Relaxed point defects in In2AlO4F (Pnma)

Each is one defect in a periodic cell, named by the atoms that it adds and removes. Nearby atoms may have rearranged, and its site needn't be the most stable one. Unless it was free, the lattice is the bulk crystal's, which may come from another functional.

O in place of one Al atom (Al15F16In32O65, charge -1), loosely relaxed in r2SCAN+rVV10:
128
Lattice="7.1405 -6.7411 0 7.1405 6.7411 0 0 0 15.0305" pbc="T T T"
O 5.967 -2.521 0.12
O 13.116 0.843 0.11
O 5.967 4.207 0.119
O 5.964 0.843 0.15
F 11.322 -0.835 0.736
F 11.323 2.521 0.737
F 4.146 -0.835 0.76
F 4.144 2.521 0.758
In 7.919 -2.502 1.227
In 7.923 0.843 1.242
In 7.919 4.186 1.226
In 7.898 -5.898 1.267
Al 4.516 -2.528 1.279
Al 4.523 0.844 1.325
Al 11.671 0.843 1.295
Al 4.514 4.214 1.277
O 2.871 -2.56 2.109
O 10.01 -2.494 2.109
O 10.024 0.843 2.137
O 2.869 0.844 2.171
O 7.746 -4.168 2.554
O 7.746 -0.826 2.6
O 7.746 2.512 2.601
O 7.747 5.852 2.554
O 5.453 -2.485 2.738
O 12.652 0.842 2.725
O 5.45 4.17 2.737
O 5.472 0.842 2.775
In 9.676 -4.144 3.545
In 2.537 -0.909 3.544
In 9.655 -0.837 3.589
In 9.656 2.523 3.589
In 6.106 -4.159 3.891
In 13.245 -0.898 3.889
In 6.094 -0.829 3.962
In 6.094 2.515 3.961
O 1.633 0.843 4.518
O 9.002 -2.533 4.753
O 9.082 0.844 4.825
O 9.007 4.219 4.756
O 4.143 -0.815 4.913
O 11.34 -0.829 4.882
O 4.143 2.502 4.914
O 11.341 2.512 4.881
O 6.548 -5.9 5.187
O 6.428 -2.515 5.347
O 6.43 4.201 5.345
O 6.453 0.843 5.398
O 7.969 -5.908 5.66
Al 8.071 -2.589 6.243
Al 8.072 4.274 6.243
In 4.371 -2.515 6.277
In 11.514 -2.539 6.28
In 4.38 0.842 6.333
Al 8.072 0.843 6.268
In 11.378 0.842 6.259
F 7.722 -0.879 6.773
F 7.719 2.565 6.775
F 7.468 -3.986 7.12
F 7.462 5.665 7.126
O 9.575 -2.527 7.348
O 9.575 4.212 7.349
O 2.584 0.842 7.401
O 9.508 0.843 7.425
O 4.731 -4.228 7.586
O 11.87 -0.827 7.588
O 4.794 -0.851 7.666
O 4.795 2.535 7.665
F 6.596 0.842 8.231
F 6.482 -5.898 8.334
F 6.404 -2.474 8.503
F 6.394 4.16 8.514
Al 6.264 -4.216 8.715
In 2.724 -0.795 8.701
In 2.722 2.481 8.699
Al 6.264 5.902 8.718
In 9.998 -0.859 8.797
In 9.999 2.544 8.797
Al 6.191 -0.801 8.877
Al 6.191 2.484 8.877
O 7.879 -0.824 9.637
O 7.879 2.509 9.637
O 7.844 -4.217 9.694
O 7.845 5.904 9.694
O 10.12 -2.582 10.09
O 2.979 -2.474 10.09
O 10.109 0.843 10.13
O 5.214 -4.211 10.181
O 12.356 -0.843 10.184
O 2.967 0.843 10.153
O 5.308 -0.781 10.36
O 5.31 2.463 10.362
In 8.189 -2.536 11.055
In 1.052 0.843 11.078
In 8.179 0.843 11.072
In 8.188 4.221 11.055
In 4.639 -2.53 11.404
In 11.795 0.843 11.387
In 4.64 4.213 11.402
In 4.581 0.842 11.503
O 8.79 -4.207 12.299
O 8.807 -0.855 12.257
O 1.65 -0.848 12.298
O 8.805 2.54 12.259
O 6.537 -5.898 12.413
O 6.542 -2.531 12.417
O 6.541 4.216 12.417
O 6.551 0.841 12.462
O 4.267 -0.857 12.928
O 11.422 -0.849 12.875
O 4.267 2.542 12.928
O 11.421 2.533 12.875
In 6.384 -4.213 13.74
Al 9.763 -4.206 13.729
Al 2.622 -0.85 13.729
Al 9.777 -0.841 13.689
Al 9.778 2.526 13.69
In 6.382 5.898 13.74
In 6.366 -0.845 13.752
In 6.368 2.53 13.751
F 2.986 -2.541 14.309
F 10.126 -2.514 14.309
F 2.974 0.842 14.296
F 10.129 0.842 14.269
O 8.319 -4.21 14.902
O 1.178 -0.845 14.902
O 8.322 -0.832 14.881
O 8.323 2.516 14.881

O in place of one Al atom (Al15F16In32O65, charge -3), loosely relaxed in r2SCAN+rVV10:
128
Lattice="7.1405 -6.7411 0 7.1405 6.7411 0 0 0 15.0305" pbc="T T T"
O 5.962 -2.501 0.138
O 13.104 0.856 0.084
O 5.991 4.228 0.141
O 5.956 0.853 0.15
F 11.334 -0.824 0.716
F 11.323 2.539 0.728
F 4.176 -0.846 0.781
F 4.192 2.552 0.785
In 7.948 -2.469 1.173
Al 4.516 0.848 1.347
In 7.92 0.864 1.262
Al 11.69 0.856 1.304
Al 4.565 4.248 1.33
In 7.931 4.218 1.265
In 7.84 -5.871 1.368
Al 4.554 -2.536 1.363
O 2.872 -2.548 2.112
O 10.03 -2.457 2.079
O 2.872 0.856 2.144
O 10.046 0.853 2.128
O 7.684 -4.06 2.441
O 7.741 -0.817 2.563
O 7.741 2.525 2.592
O 7.743 5.853 2.602
O 12.735 0.836 2.677
O 5.453 -2.554 2.828
O 5.495 0.832 2.777
O 5.481 4.215 2.793
In 9.679 -4.082 3.486
In 2.535 -0.904 3.575
In 9.635 -0.824 3.592
In 9.666 2.53 3.599
In 6.122 -0.88 3.978
In 13.268 -0.813 4.04
In 6.095 2.515 3.987
In 6.22 -4.313 4.072
O 8.316 -5.388 4.297
O 8.95 -2.5 4.738
O 8.979 0.85 4.755
O 8.964 4.171 4.758
O 4.203 -0.89 4.91
O 11.237 -0.936 4.898
O 4.11 2.495 4.889
O 11.284 2.556 4.901
O 1.858 0.34 5.112
O 6.427 -2.544 5.412
O 6.405 0.837 5.412
O 13.281 0.762 5.401
O 6.405 4.179 5.403
Al 8.06 -2.643 6.246
In 4.187 0.807 6.248
Al 8.043 0.843 6.231
Al 8.053 4.312 6.246
In 11.483 -2.565 6.275
In 4.362 -2.543 6.272
In 11.429 0.819 6.257
F 7.747 -0.878 6.767
F 7.728 2.558 6.796
F 7.48 -4.1 7.088
F 7.441 5.719 7.137
O 9.541 -2.57 7.364
O 9.509 0.841 7.38
O 9.543 4.236 7.367
O 2.569 0.851 7.562
O 4.78 2.51 7.643
O 4.708 -4.192 7.657
O 4.765 -0.864 7.671
O 11.834 -0.896 7.662
F 6.594 0.826 8.241
F 6.417 -5.908 8.446
F 6.49 -2.465 8.416
F 6.44 4.132 8.485
Al 6.29 -4.203 8.696
In 9.942 -0.863 8.745
In 9.948 2.544 8.747
Al 6.276 5.873 8.706
In 2.761 -0.821 8.755
Al 6.173 -0.811 8.845
In 2.786 2.497 8.773
Al 6.172 2.464 8.843
O 7.866 -0.821 9.642
O 7.86 2.488 9.649
O 7.88 -4.202 9.683
O 7.874 5.878 9.698
O 2.986 -2.521 10.116
O 10.136 -2.536 10.104
O 10.138 0.846 10.093
O 5.322 -4.178 10.233
O 12.456 -0.863 10.244
O 2.975 0.821 10.236
O 5.305 -0.799 10.346
O 5.277 2.47 10.33
In 8.194 -2.533 11.06
In 1.043 0.843 11.072
In 8.202 0.84 11.071
In 8.192 4.215 11.068
In 4.652 -2.536 11.42
In 11.828 0.851 11.358
In 4.651 4.226 11.419
In 4.605 0.842 11.52
O 8.852 -0.843 12.231
O 8.83 -4.198 12.262
O 1.622 -0.851 12.327
O 8.822 2.528 12.257
O 6.552 -5.877 12.418
O 6.562 -2.506 12.446
O 6.554 4.2 12.439
O 6.564 0.844 12.465
O 4.259 -0.855 12.93
O 11.448 -0.832 12.882
O 11.428 2.543 12.88
O 4.286 2.554 12.938
Al 9.761 -4.204 13.717
Al 9.797 -0.824 13.68
Al 9.783 2.536 13.698
In 6.414 5.913 13.749
In 6.379 -4.202 13.767
Al 2.61 -0.832 13.751
In 6.336 -0.832 13.783
In 6.367 2.536 13.784
F 2.954 -2.527 14.28
F 10.11 -2.504 14.271
F 3.004 0.854 14.292
F 10.138 0.855 14.26
O 8.325 -0.797 14.848
O 8.318 -4.209 14.856
O 1.18 -0.812 14.933
O 8.325 2.525 14.882

O in place of one Al atom (Al15F16In32O65, charge -2, atomic moments summing to 0.9 μB), loosely relaxed in r2SCAN+rVV10:
128
Lattice="7.1405 -6.7411 0 7.1405 6.7411 0 0 0 15.0305" pbc="T T T"
O 5.964 -2.516 0.132
O 13.1 0.847 0.066
O 5.978 4.221 0.133
O 5.955 0.846 0.16
F 11.316 -0.831 0.703
F 11.315 2.527 0.709
F 4.164 -0.843 0.8
F 4.173 2.537 0.808
In 7.917 -2.501 1.214
In 7.926 0.853 1.245
In 7.825 -5.886 1.333
Al 4.541 -2.547 1.322
Al 11.671 0.846 1.274
Al 4.552 4.244 1.313
In 7.899 4.216 1.269
Al 4.522 0.844 1.359
O 2.868 -2.574 2.094
O 10.024 -2.461 2.087
O 10.038 0.848 2.125
O 2.873 0.843 2.214
O 7.733 -4.129 2.543
O 7.736 -0.828 2.569
O 12.728 0.835 2.642
O 7.729 2.521 2.586
O 7.777 5.881 2.641
O 5.457 -2.544 2.786
O 5.491 0.836 2.794
O 5.489 4.226 2.771
In 9.713 -4.066 3.494
In 2.585 -0.961 3.525
In 9.633 -0.821 3.592
In 9.637 2.517 3.594
In 6.116 -4.263 4.007
In 6.123 -0.865 3.974
In 13.242 -0.812 4.015
In 6.095 2.527 3.983
O 8.43 -5.45 4.525
O 8.954 -2.51 4.739
O 8.966 0.846 4.748
O 8.954 4.204 4.738
O 4.184 -0.866 4.893
O 11.243 -0.915 4.898
O 4.12 2.492 4.903
O 11.251 2.576 4.899
O 1.956 0.355 5.232
O 13.306 0.821 5.328
O 6.417 -2.533 5.391
O 6.41 0.841 5.423
O 6.403 4.19 5.392
Al 8.056 -2.627 6.246
Al 8.058 0.844 6.241
Al 8.052 4.312 6.241
In 11.484 -2.553 6.278
In 4.36 -2.529 6.278
In 4.31 0.823 6.297
In 11.46 0.834 6.258
F 7.744 -0.876 6.763
F 7.738 2.562 6.775
F 7.49 -4.091 7.072
F 7.455 5.741 7.104
O 9.547 -2.559 7.36
O 9.525 0.844 7.375
O 9.547 4.243 7.354
O 2.592 0.849 7.513
O 4.716 -4.188 7.643
O 11.848 -0.879 7.643
O 4.78 -0.862 7.669
O 4.786 2.529 7.658
F 6.591 0.835 8.239
F 6.432 -5.902 8.417
F 6.493 -2.464 8.411
F 6.461 4.142 8.458
Al 6.284 -4.201 8.703
In 2.751 -0.817 8.744
Al 6.275 5.881 8.707
In 9.958 -0.859 8.753
In 2.766 2.5 8.754
In 9.955 2.546 8.75
Al 6.186 -0.81 8.857
Al 6.183 2.479 8.858
O 7.871 -0.818 9.642
O 7.867 2.494 9.646
O 7.875 -4.203 9.682
O 7.87 5.886 9.691
O 2.982 -2.511 10.106
O 10.128 -2.544 10.102
O 10.132 0.847 10.094
O 5.303 -4.181 10.223
O 12.437 -0.864 10.228
O 2.971 0.831 10.208
O 5.303 -0.798 10.346
O 5.286 2.474 10.34
In 8.192 -2.533 11.063
In 1.043 0.843 11.073
In 8.2 0.841 11.076
In 8.191 4.218 11.066
In 4.642 -2.535 11.418
In 11.815 0.848 11.361
In 4.641 4.223 11.418
In 4.598 0.841 11.515
O 8.836 -0.848 12.242
O 8.797 -4.205 12.293
O 1.616 -0.848 12.331
O 8.818 2.534 12.256
O 6.542 -5.887 12.405
O 6.552 -2.509 12.437
O 6.547 4.197 12.432
O 6.561 0.842 12.465
O 4.255 -0.85 12.933
O 11.435 -0.842 12.879
O 4.271 2.539 12.939
O 11.423 2.539 12.877
In 6.382 -4.208 13.744
Al 9.755 -4.213 13.733
Al 9.788 -0.839 13.689
Al 9.778 2.535 13.698
In 6.403 5.904 13.733
Al 2.608 -0.836 13.752
In 6.345 -0.836 13.777
In 6.361 2.528 13.777
F 2.964 -2.527 14.293
F 10.11 -2.519 14.287
F 2.99 0.847 14.325
F 10.124 0.848 14.262
O 8.312 -4.219 14.898
O 1.171 -0.825 14.943
O 8.32 -0.823 14.864
O 8.317 2.527 14.881

O in place of one In atom (Al16F16In31O65, charge +1, atomic moments summing to 1.7 μB), loosely relaxed in r2SCAN+rVV10:
128
Lattice="7.1405 -6.7411 0 7.1405 6.7411 0 0 0 15.0305" pbc="T T T"
O 8.347 -4.226 0.027
O 6.068 -2.569 0.082
O 13.195 0.844 0.104
O 5.963 0.871 0.146
O 5.934 4.169 0.134
F 4.312 -0.922 0.7
F 11.395 -0.801 0.701
F 11.374 2.507 0.669
F 4.075 2.512 0.774
In 7.964 0.859 1.219
In 7.905 4.174 1.23
Al 4.64 -2.589 1.268
In 7.965 -2.474 1.27
Al 11.597 -2.529 1.3
In 0.834 0.755 1.253
Al 4.485 0.813 1.281
Al 11.745 0.859 1.286
O 9.945 -2.34 2.008
O 2.841 0.584 1.972
O 3.011 -2.601 2.125
O 10.104 0.874 2.127
O 7.756 -0.775 2.611
O 7.725 2.514 2.592
O 7.78 5.82 2.616
O 5.74 -2.629 2.657
O 12.797 0.905 2.691
O 5.382 0.818 2.781
O 5.413 4.232 2.756
O 8.011 -4.418 3.019
In 2.639 -0.909 3.441
In 9.73 -0.847 3.507
In 9.658 2.513 3.552
O 9.113 -4.561 3.898
In 13.27 -0.857 3.927
In 6.12 -0.831 3.934
In 6.013 2.538 3.895
In 6.068 -4.216 4.028
O 1.85 0.986 4.638
O 9.074 4.235 4.724
O 9.099 0.833 4.768
O 9.192 -2.358 4.94
O 4.168 -0.832 4.905
O 11.365 -0.784 4.878
O 11.305 2.554 4.92
O 4.217 2.503 5.073
O 6.454 -5.875 5.393
O 6.481 -2.494 5.37
O 6.467 0.841 5.36
O 6.441 4.212 5.356
In 11.425 -2.481 6.229
Al 8.11 0.852 6.198
Al 8.089 4.204 6.161
Al 8.035 -5.843 6.272
In 4.306 -2.512 6.262
Al 8.073 -2.454 6.283
In 4.439 0.83 6.319
In 11.432 0.853 6.258
F 7.734 2.53 6.749
F 7.792 5.915 6.653
F 7.742 -4.161 6.762
F 7.667 -0.793 6.842
O 2.396 0.854 7.308
O 9.531 0.848 7.397
O 9.521 4.221 7.368
O 9.509 -2.481 7.451
O 4.737 -4.204 7.637
O 11.869 -0.827 7.623
O 4.732 -0.847 7.654
O 4.714 2.565 7.693
F 6.579 -5.894 8.185
F 6.557 4.236 8.22
F 6.54 -2.526 8.257
F 6.497 0.869 8.276
Al 6.174 -4.213 8.821
In 2.758 -0.835 8.767
Al 6.193 -0.832 8.833
In 9.966 -0.826 8.836
Al 13.302 -0.837 8.809
In 2.77 2.537 8.774
In 9.917 2.538 8.774
Al 6.185 2.562 8.829
O 7.824 -4.219 9.645
O 7.831 -0.829 9.648
O 7.824 2.549 9.637
O 7.802 5.915 9.632
O 2.948 -2.514 10.098
O 2.942 0.857 10.097
O 10.082 0.871 10.128
O 10.073 -2.556 10.154
O 12.293 -0.844 10.227
O 5.219 -4.219 10.263
O 5.217 -0.836 10.27
O 5.231 2.542 10.284
In 8.156 -2.521 11.095
In 1.025 0.847 11.089
In 8.155 0.856 11.087
In 8.164 4.218 11.083
In 4.589 -2.53 11.456
In 4.586 0.837 11.464
In 11.727 0.849 11.47
In 4.584 4.217 11.484
O 1.68 -0.842 12.24
O 8.799 -0.832 12.255
O 8.804 2.54 12.26
O 6.513 -5.944 12.401
O 8.674 -4.22 12.405
O 6.511 -2.505 12.402
O 6.513 0.857 12.427
O 6.515 4.209 12.422
O 4.264 -0.842 12.897
O 11.396 -0.848 12.897
O 4.215 2.517 12.895
O 11.423 2.526 12.885
In 6.461 -4.227 13.717
Al 2.613 -0.87 13.705
Al 9.746 -0.831 13.709
Al 9.778 2.529 13.701
Al 9.754 -4.224 13.791
In 6.348 -0.831 13.769
In 6.342 2.525 13.774
In 6.331 5.875 13.781
F 2.996 -2.539 14.27
F 10.092 -2.516 14.28
F 2.951 0.809 14.286
F 10.117 0.847 14.26
O 1.157 -0.916 14.863
O 8.299 -0.802 14.872
O 8.328 2.53 14.881

O in place of one In atom (Al16F16In31O65, charge -1), loosely relaxed in r2SCAN+rVV10:
128
Lattice="7.1405 -6.7411 0 7.1405 6.7411 0 0 0 15.0305" pbc="T T T"
O 5.943 4.189 0.138
O 6.038 -2.568 0.18
O 5.956 0.86 0.152
O 13.165 0.861 0.157
F 4.269 -0.91 0.628
F 11.382 -0.795 0.634
F 11.335 2.516 0.693
F 4.102 2.522 0.774
In 7.93 0.826 1.245
In 8.004 -5.855 1.319
Al 4.552 -2.552 1.289
In 8.044 -2.574 1.306
Al 11.614 -2.515 1.312
Al 4.48 0.82 1.301
Al 11.693 0.845 1.303
In 7.892 4.214 1.255
O 2.857 -2.584 2.039
O 10.013 -2.296 2.012
O 2.86 0.566 1.952
O 10.017 0.866 2.076
O 7.692 -4.199 2.561
O 7.717 -0.831 2.602
O 7.718 2.512 2.581
O 7.761 5.882 2.635
O 5.337 -2.492 2.835
O 5.407 0.825 2.782
O 12.582 0.833 2.783
O 5.46 4.21 2.752
In 2.642 -0.887 3.443
In 9.7 -0.857 3.533
In 9.683 2.519 3.525
In 6.154 -4.195 3.901
In 13.265 -0.85 3.931
In 6.104 -0.838 3.942
In 6.019 2.514 3.881
O 2.618 2.133 4.273
O 2.062 0.917 4.726
O 9.036 0.874 4.714
O 9.028 4.226 4.692
O 11.402 -0.745 4.879
O 11.345 2.534 4.905
O 4.164 -0.832 4.963
O 3.929 2.357 4.971
O 9.238 -2.183 5.051
O 6.549 -5.866 5.35
O 6.48 -2.492 5.398
O 6.422 0.877 5.392
O 6.36 4.13 5.373
Al 8.057 4.18 6.136
In 4.356 -2.546 6.238
In 11.222 -2.458 6.159
Al 8.114 0.841 6.173
Al 0.988 0.905 6.223
In 11.526 0.861 6.236
Al 8.085 -2.439 6.283
In 4.451 0.777 6.383
F 7.81 5.906 6.617
F 7.784 -4.175 6.749
F 7.733 2.508 6.779
F 7.623 -0.766 6.89
O 9.516 4.195 7.339
O 2.422 0.843 7.372
O 9.551 0.838 7.357
O 9.458 -2.512 7.553
O 11.86 -0.837 7.627
O 4.718 2.591 7.588
O 4.752 -4.219 7.657
O 4.736 -0.908 7.699
F 6.566 -5.908 8.204
F 6.56 4.24 8.215
F 6.565 -2.546 8.279
F 6.42 0.863 8.316
In 9.899 2.527 8.738
Al 6.196 -4.226 8.833
In 2.752 -0.869 8.754
Al 6.203 -0.858 8.849
In 9.96 -0.824 8.821
Al 13.297 -0.841 8.802
In 2.827 2.544 8.83
Al 6.155 2.576 8.8
O 7.844 -4.239 9.642
O 7.842 -0.82 9.649
O 7.798 2.54 9.63
O 7.811 5.899 9.62
O 2.962 -2.542 10.09
O 2.971 0.809 10.096
O 10.1 0.883 10.113
O 10.1 -2.509 10.175
O 12.339 -0.83 10.25
O 5.166 2.546 10.233
O 5.265 -4.219 10.294
O 5.269 -0.863 10.312
In 8.17 -2.525 11.099
In 1.038 0.837 11.087
In 8.167 0.846 11.089
In 8.174 4.215 11.081
In 4.606 -2.538 11.474
In 4.609 0.827 11.466
In 11.747 0.854 11.479
In 4.602 4.224 11.491
O 8.843 -4.224 12.232
O 1.701 -0.851 12.227
O 8.834 -0.83 12.239
O 8.813 2.534 12.242
O 6.541 -5.907 12.437
O 6.53 0.839 12.441
O 6.532 4.222 12.43
O 6.543 -2.536 12.453
O 4.274 -0.863 12.901
O 11.416 -0.825 12.899
O 4.286 2.517 12.896
O 11.413 2.527 12.904
Al 9.771 -4.223 13.706
Al 2.604 -0.855 13.717
Al 9.75 -0.837 13.715
Al 9.748 2.528 13.708
In 6.4 -4.22 13.809
In 6.342 -0.859 13.825
In 6.356 2.524 13.79
In 6.344 5.907 13.819
F 2.959 -2.539 14.246
F 10.122 -2.524 14.22
F 2.982 0.825 14.221
F 10.092 0.85 14.241
O 8.354 -4.222 14.858
O 1.151 -0.862 14.869
O 8.304 -0.84 14.87
O 8.301 2.525 14.872

O in place of one In atom (Al16F16In31O65, charge -3), loosely relaxed in r2SCAN+rVV10:
128
Lattice="7.1405 -6.7411 0 7.1405 6.7411 0 0 0 15.0305" pbc="T T T"
O 5.971 0.849 0.056
O 5.929 4.183 0.127
O 5.939 -2.49 0.161
F 4.164 -0.803 0.727
F 4.15 2.481 0.712
F 11.247 -0.891 0.751
F 11.265 2.556 0.762
In 8.032 -2.506 1.083
In 7.916 4.315 1.244
Al 4.487 -2.501 1.3
Al 4.63 0.84 1.336
Al 11.601 0.826 1.264
In 7.832 0.87 1.317
Al 4.526 4.168 1.296
O 9.91 0.845 2.032
O 10.041 -2.571 2.098
O 2.839 -2.501 2.074
O 3.232 0.831 2.392
O 7.803 -0.917 2.577
O 5.826 0.824 2.626
O 7.79 2.616 2.609
O 7.723 -5.099 2.668
O 7.757 5.783 2.718
O 5.297 -2.553 2.832
O 12.309 0.785 2.849
O 5.437 4.17 2.769
O 7.722 -3.546 2.853
In 9.669 -4.288 3.529
In 9.721 -0.865 3.513
In 2.51 -0.805 3.523
In 9.712 2.547 3.508
In 6.038 -4.304 3.892
In 6.153 -0.908 3.912
In 13.255 -0.841 3.893
In 6.166 2.523 3.945
O 9.062 0.827 4.699
O 9.158 4.201 4.798
O 9.234 -2.54 4.851
O 4.232 -0.86 4.874
O 11.345 -0.848 4.912
O 2.071 0.826 4.928
O 4.242 2.498 4.866
O 11.305 2.493 4.943
O 6.47 -5.915 5.407
O 6.486 -2.561 5.378
O 6.457 0.813 5.375
O 6.47 4.196 5.391
Al 8.109 0.82 6.149
Al 8.121 -2.552 6.187
In 11.426 -2.559 6.182
In 4.328 -2.53 6.201
Al 0.954 0.826 6.248
In 4.254 0.82 6.183
In 11.517 0.816 6.249
Al 8.113 4.201 6.18
F 7.766 2.502 6.749
F 7.734 -4.222 6.798
F 7.764 -0.858 6.752
F 7.733 5.872 6.795
O 9.523 -2.547 7.425
O 9.548 0.822 7.352
O 9.533 4.198 7.394
O 2.363 0.826 7.466
O 4.74 -4.221 7.641
O 4.722 -0.855 7.629
O 11.874 -0.873 7.635
O 4.719 2.507 7.618
F 6.52 -5.913 8.256
F 6.523 -2.529 8.26
F 6.517 0.828 8.258
F 6.522 4.185 8.259
In 9.927 2.512 8.745
Al 6.182 -4.217 8.808
In 2.808 -0.865 8.786
Al 6.159 -0.851 8.811
In 9.934 -0.852 8.763
Al 13.317 -0.867 8.802
In 2.816 2.522 8.794
Al 6.154 2.509 8.803
O 7.83 -4.22 9.613
O 7.817 -0.849 9.62
O 7.815 2.51 9.619
O 7.826 5.878 9.608
O 2.964 -2.571 10.103
O 10.105 -2.511 10.113
O 2.982 0.827 10.102
O 10.106 0.842 10.099
O 5.243 -4.216 10.266
O 5.21 -0.859 10.267
O 12.37 -0.843 10.256
O 5.201 2.527 10.257
In 8.16 -2.547 11.076
In 1.04 0.833 11.06
In 8.172 0.838 11.058
In 8.163 4.213 11.067
In 4.602 -2.541 11.48
In 4.582 0.84 11.488
In 11.776 0.844 11.465
In 4.601 4.217 11.478
O 8.948 -4.225 12.129
O 1.804 -0.851 12.126
O 8.808 -0.85 12.223
O 8.768 2.531 12.266
O 6.572 -5.894 12.411
O 6.532 -2.566 12.435
O 6.534 0.836 12.388
O 6.528 4.25 12.408
O 4.285 -0.838 12.914
O 11.394 -0.828 12.857
O 4.299 2.52 12.917
O 11.375 2.52 12.86
Al 9.736 -4.21 13.686
Al 2.576 -0.865 13.692
Al 9.755 -0.827 13.684
Al 9.735 2.537 13.724
In 6.41 2.551 13.75
In 6.355 -0.856 13.759
In 6.334 -4.256 13.878
In 6.346 5.939 13.858
F 10.168 -2.499 14.225
F 2.857 0.833 14.214
F 10.09 0.85 14.225
F 3.064 -2.547 14.255
O 8.277 -4.007 14.7
O 8.263 5.666 14.691
O 8.305 -0.792 14.831
O 8.301 2.53 14.887
O 12.847 0.835 15.026

O in place of one In atom (Al16F16In31O65, charge +2, atomic moments summing to 0.9 μB), loosely relaxed in r2SCAN+rVV10:
128
Lattice="7.1405 -6.7411 0 7.1405 6.7411 0 0 0 15.0305" pbc="T T T"
O 8.339 -4.232 0.024
O 6.066 -2.546 0.089
O 13.176 0.848 0.099
O 5.929 4.175 0.142
O 5.973 0.877 0.15
F 11.392 -0.801 0.711
F 11.377 2.52 0.676
F 4.3 -0.9 0.761
F 4.069 2.515 0.793
In 7.906 -5.986 1.236
In 7.983 -2.449 1.231
In 7.978 0.874 1.2
In 7.885 4.176 1.224
Al 4.652 -2.586 1.283
Al 11.58 -2.521 1.316
Al 4.521 0.833 1.276
Al 11.733 0.863 1.276
O 9.936 -2.339 2.021
O 2.833 0.598 1.99
O 3.019 -2.602 2.141
O 10.094 0.882 2.115
O 7.736 -0.759 2.593
O 7.717 2.521 2.591
O 7.775 5.825 2.62
O 5.757 -2.641 2.67
O 12.778 0.901 2.694
O 5.331 0.85 2.816
O 5.406 4.228 2.77
O 8.049 -4.486 3.042
In 2.612 -0.968 3.473
In 9.716 -0.826 3.485
In 9.656 2.499 3.548
O 9.229 -4.763 3.72
In 13.244 -0.852 3.925
In 6.116 -0.822 3.923
In 6.018 2.542 3.916
In 6.08 -4.222 4.035
O 1.918 0.899 4.649
O 9.075 0.833 4.751
O 9.074 4.194 4.751
O 8.897 -2.308 4.873
O 4.171 -0.851 4.896
O 11.314 -0.842 4.907
O 11.309 2.534 4.914
O 4.167 2.553 5.124
O 6.465 -5.897 5.378
O 6.452 -2.491 5.381
O 6.449 0.856 5.364
O 6.448 4.215 5.372
Al 8.105 0.861 6.19
Al 8.097 4.195 6.191
Al 8.051 -5.858 6.259
In 4.28 -2.528 6.257
In 11.553 -2.458 6.324
In 4.424 0.803 6.309
In 11.431 0.851 6.255
Al 7.98 -2.444 6.388
F 7.802 5.908 6.662
F 7.74 -4.184 6.754
F 7.714 2.526 6.779
F 7.635 -0.757 6.874
O 2.414 0.849 7.301
O 9.535 -2.475 7.364
O 9.534 0.855 7.383
O 9.525 4.208 7.385
O 4.752 -4.205 7.627
O 4.74 -0.869 7.643
O 11.885 -0.798 7.657
O 4.731 2.559 7.678
F 6.604 -5.893 8.178
F 6.604 -2.53 8.183
F 6.551 4.245 8.222
F 6.481 0.869 8.29
Al 6.186 -4.215 8.81
In 2.786 -0.842 8.787
Al 6.195 -0.835 8.826
In 9.935 -0.817 8.815
Al 13.327 -0.819 8.838
In 2.761 2.539 8.759
In 9.944 2.537 8.792
Al 6.224 2.56 8.825
O 7.832 -4.208 9.633
O 7.828 -0.836 9.641
O 7.834 2.548 9.647
O 7.83 5.916 9.632
O 2.955 -2.519 10.111
O 10.081 -2.541 10.111
O 2.944 0.868 10.092
O 10.093 0.862 10.12
O 5.224 -4.211 10.249
O 5.206 2.549 10.238
O 5.201 -0.841 10.252
O 12.336 -0.836 10.26
In 8.168 -2.521 11.094
In 1.029 0.849 11.094
In 8.17 0.858 11.092
In 8.176 4.22 11.094
In 4.597 -2.528 11.46
In 4.584 0.835 11.457
In 11.735 0.857 11.469
In 4.577 4.227 11.473
O 8.81 -0.831 12.244
O 1.675 -0.836 12.251
O 8.819 2.539 12.26
O 6.519 -5.932 12.409
O 8.688 -4.217 12.389
O 6.52 -2.498 12.401
O 6.51 0.866 12.413
O 6.512 4.202 12.413
O 4.268 -0.831 12.9
O 11.4 -0.847 12.897
O 4.218 2.519 12.886
O 11.434 2.535 12.888
In 6.45 -4.214 13.717
Al 2.616 -0.862 13.708
Al 9.754 -0.824 13.701
Al 9.787 2.54 13.704
Al 9.752 -4.223 13.783
In 6.354 -0.824 13.758
In 6.341 2.531 13.767
In 6.328 5.876 13.768
F 3.004 -2.526 14.282
F 10.078 -2.516 14.276
F 2.962 0.814 14.31
F 10.131 0.855 14.268
O 1.161 -0.901 14.881
O 8.303 -0.783 14.855
O 8.329 2.545 14.876
